Relaxed structures: Mg3Pt on amorphous HfO2

The learned potential PET-MAD made the oxide and the electrode by melting and quenching. DFT then relaxed the atoms toward forces of 0.1 eV/Å.

A periodic stack of oxide and electrode (Hf42Mg43O84Pt14), relaxed in r2SCAN:
183
Lattice="10.5 0 0 0 10.5 0 0 0 25.5913" pbc="T T T"
O 6.977 1.565 0.045
O 3.507 4.571 0.023
O 9.696 0.829 0.202
Hf 2.903 2.574 0.286
O 1.529 6.613 0.411
O 8.555 4.002 0.585
Hf 5.898 7.669 0.576
Hf 5.413 0.491 0.709
Hf 6.56 3.468 0.744
O 4.318 9.24 0.837
O 4.065 6.867 1.124
O 6.956 9.503 1.09
O 1.682 9.163 1.218
O 4.736 2.466 1.287
O 9.661 6.144 1.288
O 9.649 8.923 1.375
O 2.346 1.124 1.687
Hf 10.473 4.268 1.684
Hf 0.232 0.206 1.794
O 2.112 3.716 1.975
O 7.116 7.089 2.091
Hf 0.53 7.503 2.13
O 5.628 4.788 2.233
Hf 3.674 5.16 2.223
O 10.471 2.324 2.469
O 5.281 0.368 2.711
O 7.042 2.704 2.666
O 8.896 0.314 2.843
Hf 8.05 8.921 2.768
Hf 3.287 9.802 2.917
O 0.874 5.621 3.094
Hf 2.082 2.243 3.531
Hf 7.15 5.306 3.471
O 2.025 8.14 3.49
O 9.038 4.329 3.621
O 1.187 0.193 3.715
Hf 8.73 2.136 3.718
O 9.527 7.755 3.692
O 3.776 3.459 3.83
Hf 5.363 2.082 3.913
O 3.64 6.007 3.988
O 3.543 0.938 4.248
O 4.404 8.681 4.166
O 7.361 9.267 4.631
O 7.014 6.781 4.712
O 6.089 4.271 4.837
O 1.017 3.21 4.869
O 7.096 1.775 5.027
Hf 0.417 5.036 4.967
O 9.554 1.231 5.323
Hf 2.889 7.597 5.316
Hf 4.167 4.71 5.584
Hf 8.658 7.631 5.584
Hf 5.728 8.495 5.736
Hf 0.588 10.366 5.673
O 2.064 5.696 5.972
O 9.58 5.96 6.141
O 4.702 2.553 6.172
O 4.706 6.635 6.215
O 1.268 8.509 6.157
O 9.367 9.348 6.226
Hf 8.013 0.405 6.483
O 2.027 0.869 6.529
Mg 6.709 3.244 6.513
O 6.012 10.38 6.581
O 3.882 9.007 6.692
Hf 4.047 0.655 6.858
O 7.19 7.774 7.096
Mg 5.885 6.291 7.922
Mg 9.067 5.59 8.049
Mg 2.039 5.351 8.108
Mg 0.604 8.493 8.126
Mg 9.14 2.656 8.262
Mg 1.395 1.328 8.383
Mg 4.52 3.28 8.477
Mg 3.799 8.802 8.849
Pt 9.488 0.175 8.918
Pt 7.059 4.126 8.919
Mg 7.676 8.626 8.903
Pt 3.789 0.965 9.448
Mg 6.966 1.625 10.022
Pt 9.877 7.179 9.992
Pt 2.04 7.173 10.069
Mg 4.325 5.576 10.332
Pt 5.632 7.787 10.429
Mg 10.269 4.641 10.495
Mg 2.302 3.113 10.555
Mg 7.585 6.056 10.664
Mg 1.681 9.884 10.697
Mg 10.075 1.612 11.105
Pt 4.799 3.157 11.287
Mg 9.163 9.296 11.327
Mg 5.151 10.399 11.462
Mg 3.484 7.947 12.181
Mg 0.502 6.579 12.522
Pt 7.871 0.55 12.716
Pt 0.613 3.575 12.743
Mg 2.943 1.565 12.799
Mg 8.344 3.307 12.771
Mg 6.57 8.277 12.887
Mg 2.978 4.871 12.963
Mg 5.856 5.151 12.981
Mg 5.817 2.061 13.424
Mg 0.05 1.261 13.926
Pt 4.616 7.193 14.361
Mg 1.517 8.992 14.449
Mg 8.893 9.225 14.487
Mg 4.64 9.906 14.681
Mg 9.739 4.795 14.897
Pt 1.62 6.283 15.042
Pt 6.929 3.871 15.093
Mg 1.84 3.402 15.243
Mg 8.112 1.515 15.502
Mg 6.93 6.575 15.58
Mg 4.379 5.011 15.785
Mg 5.037 2.183 16.221
Pt 10.344 10.487 16.186
Mg 3.257 7.748 16.534
Mg 0.058 7.94 16.765
Mg 2.228 0.66 16.933
Pt 10.409 2.704 16.877
Mg 8.099 3.986 17.366
Mg 0.87 5.243 17.38
O 10.343 6.788 18.518
Mg 9.586 0.558 18.621
O 2.721 1.475 18.707
O 7.344 5.045 18.851
Hf 1.221 2.778 19.13
Hf 8.285 6.827 19.188
O 7.566 8.615 19.155
O 5.469 0.277 19.522
O 1.702 4.761 19.485
O 10.076 2.199 20.004
O 4.648 3.524 20.138
Hf 4.048 1.427 20.19
Hf 0.982 6.582 20.283
Hf 6.335 4.64 20.538
Hf 6.82 9.796 20.558
O 8.962 10.473 20.558
O 6.904 6.547 20.847
O 2.994 6.652 20.839
O 9.493 6.511 20.862
O 2.34 2.587 21.1
O 3.035 10.264 21.216
O 7.928 3.754 21.311
Hf 3.078 4.491 21.284
O 1.051 8.336 21.429
Hf 8.882 1.865 21.546
O 6.94 1.197 21.578
O 5.291 8.628 21.64
O 0.998 5.306 22.023
Hf 3.229 8.361 21.958
O 4.999 5.24 22.083
Hf 10.009 9.436 22.128
O 7.966 8.817 22.192
O 4.521 1.596 22.27
Hf 9.322 5.091 22.29
O 0.363 0.756 22.538
Hf 6.642 7.474 22.736
O 9.855 3.241 22.847
Hf 2.8 0.836 22.98
O 2.993 4.179 23.295
O 7.671 5.735 23.27
O 8.482 1.078 23.539
Hf 6.168 1.467 23.489
O 2.644 6.956 23.666
O 2.903 9.449 23.728
O 9.855 9.133 24.03
Hf 4.829 5.087 24.09
O 10.036 5.79 24.088
O 5.936 3.412 24.226
Hf 1.535 5.376 24.21
O 5.138 7.226 24.196
O 6.294 10.097 24.239
Hf 10.335 1.947 24.271
O 1.741 1.52 24.56
O 4.194 1.259 24.725
O 7.627 7.819 24.872
Hf 8.282 9.92 24.976
Hf 8.417 5.962 25.303
O 0.745 3.673 25.384
Hf 2.841 8.107 25.428
O 6.384 5.509 25.575

A periodic stack of oxide and electrode (Hf42Mg43O84Pt14), relaxed in r2SCAN:
183
Lattice="10.5 0 0 0 10.5 0 0 0 25.8978" pbc="T T T"
O 4.692 9.072 0.032
O 5.457 3.441 0.121
Hf 1.05 0.132 0.247
O 0.459 8.697 0.367
O 9.206 0.171 0.533
Hf 4.744 5.382 0.632
O 9.202 6.953 0.62
O 7.26 8.8 0.599
O 2.923 7.086 0.664
Hf 7.808 3.464 0.763
O 6.97 5.258 0.921
O 5.29 0.994 1.208
Hf 3.765 2.543 1.191
Hf 0.792 6.91 1.217
Hf 7.436 7.123 1.639
O 2.423 9.701 1.695
O 1.818 3.139 1.825
O 9.658 3.061 1.774
O 5.389 7.002 1.824
Hf 4.03 8.514 1.956
O 0.62 0.735 2.19
O 7.325 2.25 2.278
O 4.356 4.357 2.301
Hf 9.094 1.016 2.419
O 0.2 5.479 2.638
O 7.535 10.341 3.006
O 0.553 7.89 3.1
Hf 5.899 1.109 3.216
O 4.025 2.014 3.219
O 4.851 9.79 3.235
O 8.366 7.752 3.254
Hf 0.524 3.542 3.405
Hf 1.288 9.715 3.397
O 3.18 7.872 3.812
O 7.479 5.335 4.01
O 9.251 2.217 4.149
O 9.867 10.174 4.137
Hf 4.141 3.826 4.227
O 2.312 4.633 4.331
Hf 9.853 6.566 4.277
O 6.164 2.808 4.744
Hf 7.784 9.214 4.696
O 9.886 4.607 4.89
O 2.48 10.259 4.909
O 1.105 2.138 4.996
O 6.059 8.165 5.06
O 6.178 0.203 5.202
Hf 8.101 3.655 5.151
O 4.698 5.557 5.163
Hf 4.369 9.349 5.234
Hf 2.74 6.505 5.262
Hf 6.612 6.269 5.475
O 0.796 6.81 5.695
O 8.477 7.394 5.726
Hf 9.806 0.979 5.796
O 3.851 2.802 6.076
Hf 2.363 1.331 6.312
O 3.645 7.892 6.434
O 8.575 9.975 6.39
Hf 5.595 1.727 6.531
O 7.351 4.839 6.644
O 8.537 2.295 6.654
O 4.159 0.272 6.78
O 0.72 0.455 7.088
Mg 8.595 8.346 7.584
Mg 0.342 6.126 7.666
Mg 3.796 3.914 7.904
Mg 3.378 7.548 8.349
Mg 8.416 2.115 8.664
Mg 7.227 5.086 8.651
Pt 5.881 2.567 8.939
Mg 0.908 10.454 9.011
Mg 4.145 0.594 9.098
Pt 2.219 5.373 9.265
Pt 8.887 6.999 9.745
Mg 1.623 2.804 9.766
Mg 0.888 7.546 10.288
Mg 5.889 8.601 10.297
Pt 3.061 9.134 10.416
Mg 8.895 9.53 10.595
Pt 9.884 1.546 10.729
Mg 10.147 4.825 10.696
Pt 7.675 3.675 10.895
Mg 4.764 3.959 10.86
Mg 6.992 1.208 11.216
Mg 3.477 6.689 11.311
Mg 7.104 6.138 11.642
Mg 1.425 0.18 11.805
Pt 2.237 4.414 11.905
Mg 4.467 10.267 12.279
Pt 7.154 9.421 12.643
Mg 9.464 7.51 12.78
Mg 0.313 2.8 12.913
Mg 3.279 2.338 13.271
Mg 7.176 3.564 13.493
Mg 5.233 7.831 13.483
Mg 9.486 0.004 13.575
Mg 1.952 8.417 13.685
Mg 4.143 4.998 13.756
Pt 1.442 0.607 14.434
Mg 1.382 5.478 14.351
Mg 6.407 0.74 14.48
Mg 7.726 8.465 15.067
Pt 5.092 2.908 15.249
Pt 10.298 8.115 15.396
Pt 3.766 7.083 15.459
Mg 3.651 9.775 15.521
Mg 6.169 5.778 15.616
Mg 10.036 2.41 15.784
Mg 9.27 5.597 15.825
Mg 2.446 2.408 15.989
Mg 7.096 3.367 16.836
Pt 0.98 4.363 16.881
Mg 3.821 4.746 16.86
Mg 0.917 10.181 16.915
Mg 1.615 6.96 16.976
Mg 4.794 1.424 17.45
Mg 8.878 7.843 17.661
Mg 5.214 7.576 17.801
Pt 7.343 5.813 17.973
Mg 9.407 4.171 18.498
O 3.897 4.655 18.953
O 1.693 6.862 19.037
O 1.376 10.344 18.971
O 4.239 1.28 19.348
Hf 2.012 4.812 19.326
O 9.267 8.446 19.491
Hf 0.871 8.5 19.791
Hf 5.593 5.284 19.88
O 4.806 7.341 19.899
O 1.59 2.783 20.037
Hf 2.445 0.977 20.269
O 7.849 0.985 20.314
O 6.252 3.335 20.38
O 9.513 4.006 20.49
Hf 5.892 1.304 20.699
O 6.117 9.727 20.706
Hf 8.977 6.429 20.834
Hf 8.303 9.606 20.846
O 2.362 9.117 21.13
Hf 4.454 8.774 21.187
O 7.157 5.517 21.296
O 1.91 4.863 21.448
O 0.26 7.301 21.36
O 10.162 9.784 21.583
Hf 7.862 3.575 21.748
O 4.063 0.507 21.752
O 7.789 7.824 21.783
Hf 0.592 3.276 21.866
O 4.65 5.506 21.974
O 1.65 1.47 22.201
O 6.705 1.952 22.494
O 9.352 5.197 22.584
O 9.375 2.386 22.679
Hf 0.827 8.698 22.88
Hf 6.322 6.452 22.983
O 4.987 8.157 22.997
Hf 3.027 5.053 23.117
O 3.933 3.058 23.34
O 2.299 6.973 23.45
O 6.883 4.391 23.513
Hf 3.143 1.104 23.559
O 1.363 3.815 23.709
O 10.082 7.6 23.966
Hf 5.774 2.804 24.071
O 2.485 9.62 24.056
O 7.79 10.09 24.226
O 10.413 10.116 24.234
O 5.048 0.823 24.294
Hf 9.099 1.25 24.309
Hf 9.293 5.761 24.483
O 7.614 6.908 24.452
O 4.73 6.129 24.57
Hf 3.626 7.934 24.612
O 0.249 1.843 25.302
O 7.374 1.911 25.304
O 9.197 3.898 25.256
Hf 9.024 8.78 25.301
O 2.702 1.442 25.649
O 0.62 5.591 25.617
Hf 6.219 10.427 25.647
Hf 1.04 3.636 25.799
O 3.074 4.252 25.818

A periodic stack of oxide and electrode (Hf42Mg43O84Pt14), relaxed in r2SCAN:
183
Lattice="10.5 0 0 0 10.5 0 0 0 26.3434" pbc="T T T"
Hf 8.726 8.911 0.004
Hf 5.292 1.741 0.138
O 7.035 8.046 0.08
Hf 3.044 9.157 0.2
Hf 5.404 6.771 0.339
O 1.175 5.003 0.717
O 1.41 10.344 0.698
O 4.02 0.394 0.894
O 9.895 7.492 0.96
O 2.126 7.574 0.997
O 1.775 2.381 1.093
O 4.306 3.264 1.171
O 6.749 5.469 1.264
O 6.502 0.963 1.529
O 9.056 4.572 1.493
O 4.69 8.334 1.544
O 9.854 1.863 1.58
O 4.02 5.98 1.807
O 8.915 9.637 1.95
Hf 0.343 3.677 1.993
Hf 2.289 0.617 2.591
Hf 8.278 1.006 2.591
Hf 5.171 9.998 2.705
Hf 4.037 4.296 2.89
Hf 3.083 7.536 2.869
Hf 9.98 8.126 2.968
O 1.999 4.058 3.151
Hf 7.745 4.997 3.151
O 7.824 2.92 3.349
O 1.057 9.617 3.292
O 1.093 6.938 3.429
O 4.245 0.999 3.592
O 9.983 4.387 3.734
O 8.544 6.779 3.733
O 5.736 4.966 3.904
O 6.935 10.357 3.86
O 4.355 8.683 4.197
O 3.3 5.973 4.272
O 9.367 1.024 4.371
O 1.732 1.259 4.62
O 3.912 3.257 4.734
Hf 1.252 5.296 4.681
O 9.531 8.932 4.779
Hf 9.075 2.967 5.096
Hf 0.673 10.169 5.267
O 7.996 4.75 5.385
Hf 5.278 1.778 5.456
O 0.476 3.41 5.694
Hf 4.599 5.171 5.729
Hf 7.993 10.218 5.679
O 7.389 1.898 5.928
Hf 8.684 6.622 6.026
O 0.126 6.273 6.056
Hf 2.277 2.704 6.155
O 2.17 9.131 6.19
Hf 4.291 8.92 6.34
O 5.888 10.275 6.32
O 2.564 4.812 6.358
O 3.763 1.237 6.569
O 5.394 3.562 6.639
O 4.924 6.977 6.56
O 7.901 8.427 6.686
O 9.803 0.061 6.772
Mg 7.168 3.545 7.384
Mg 1.047 5.519 7.803
Mg 1.709 8.644 8.136
Mg 10.108 1.011 8.442
Mg 3.253 0.925 8.487
Pt 8.288 5.909 8.576
Mg 5.701 6.831 8.589
Mg 8.753 8.521 8.56
Mg 6.247 10.442 8.601
Pt 1.528 2.836 8.869
Mg 9.537 3.693 8.899
Pt 4.149 9.063 9.083
Pt 7.819 1.884 9.561
Mg 3.662 4.083 9.818
Pt 0.268 7.213 9.793
Mg 6.857 4.252 10.218
Mg 2.887 7.107 10.408
Pt 7.967 9.912 10.727
Mg 0.655 4.785 10.915
Mg 0.069 9.627 11.055
Mg 1.94 1.783 11.18
Pt 5.09 5.839 11.25
Mg 8.457 7.092 11.222
Mg 5.749 8.5 11.307
Mg 6.283 1.325 11.628
Mg 9.161 2.377 12.032
Mg 0.711 7.202 12.542
Mg 2.939 9.643 12.753
Mg 4.33 3.746 12.893
Pt 0.771 0.659 13.144
Mg 6.949 5.092 13.078
Pt 9.581 5.269 13.167
Mg 8.415 10.138 13.381
Mg 3.971 6.694 13.61
Mg 1.037 3.452 13.676
Pt 7.07 2.398 14.023
Mg 5.215 0.494 14.382
Mg 8.767 7.337 14.737
Mg 9.768 1.435 15.117
Mg 0.904 9.264 15.084
Pt 3.084 4.386 15.197
Pt 3.722 8.987 15.258
Mg 2.404 1.557 15.38
Mg 8.706 4.142 15.366
Mg 0.843 5.833 15.396
Mg 5.434 3.616 15.736
Pt 8.752 9.594 16.238
Mg 6.187 8.67 16.306
Mg 7.287 1.305 16.474
Pt 0.497 3.37 16.462
Mg 3.791 6.618 16.57
Mg 10.149 7.837 17.599
Mg 3.046 9.696 17.718
Mg 0.492 1.102 17.818
Mg 2.661 3.913 17.762
Mg 9.567 4.223 18.49
Mg 8.16 9.89 18.801
O 0.214 7.745 19.475
O 3.21 3.513 19.634
O 8.18 5.356 19.637
O 2.959 8.938 19.704
O 0.767 1.252 19.875
O 4.543 0.598 20.082
Hf 0.982 9.572 20.148
Hf 2.749 1.675 20.216
O 6.854 8.963 20.193
O 9.592 3.357 20.285
O 5.165 6.884 20.433
Hf 7.214 6.87 20.433
O 5.833 3.732 20.57
O 9.443 10.186 20.585
Hf 4.09 5.078 20.741
Hf 4.671 9.044 20.668
O 7.667 1.768 20.87
O 2.221 5.79 20.855
Hf 0.502 6.595 21.097
Hf 7.821 3.924 21.169
Hf 9.855 1.728 21.39
Hf 5.69 1.809 21.362
O 8.718 7.691 21.645
O 2.043 0.245 21.774
O 1.04 8.294 21.919
Hf 7.943 9.61 21.925
O 3.748 2.24 21.986
O 7.209 5.663 22.11
O 5.999 10.389 22.189
O 0.93 2.673 22.487
O 3.995 8.716 22.517
O 10.016 5.623 22.581
O 4.338 4.988 22.654
O 8.88 3.174 22.856
O 8.825 0.571 22.979
O 6.375 2.739 23.112
Hf 2.102 9.29 23.328
O 7.144 8.452 23.504
Hf 2.533 1.744 23.558
Hf 8.408 6.718 23.601
Hf 0.083 4.046 23.884
Hf 5.384 9.457 24.031
Hf 5.389 4.314 24.108
O 3.578 0.039 24.298
O 1.088 0.377 24.266
Hf 7.961 1.769 24.369
O 1.595 5.288 24.634
O 9.622 7.963 24.737
O 4.019 2.788 24.828
O 6.867 5.696 24.765
O 6.253 0.568 24.974
O 1.459 2.793 24.996
O 1.84 8.235 24.97
O 9.459 5.5 25.069
O 9.409 2.942 25.323
O 4.567 8.206 25.345
O 4.342 5.287 25.604
O 8.998 0.38 25.702
O 6.752 3.096 25.701
Hf 0.735 6.774 25.89
Hf 0.377 1.267 26.099
Hf 2.729 4.051 26.099
Hf 8.02 4.604 26.193
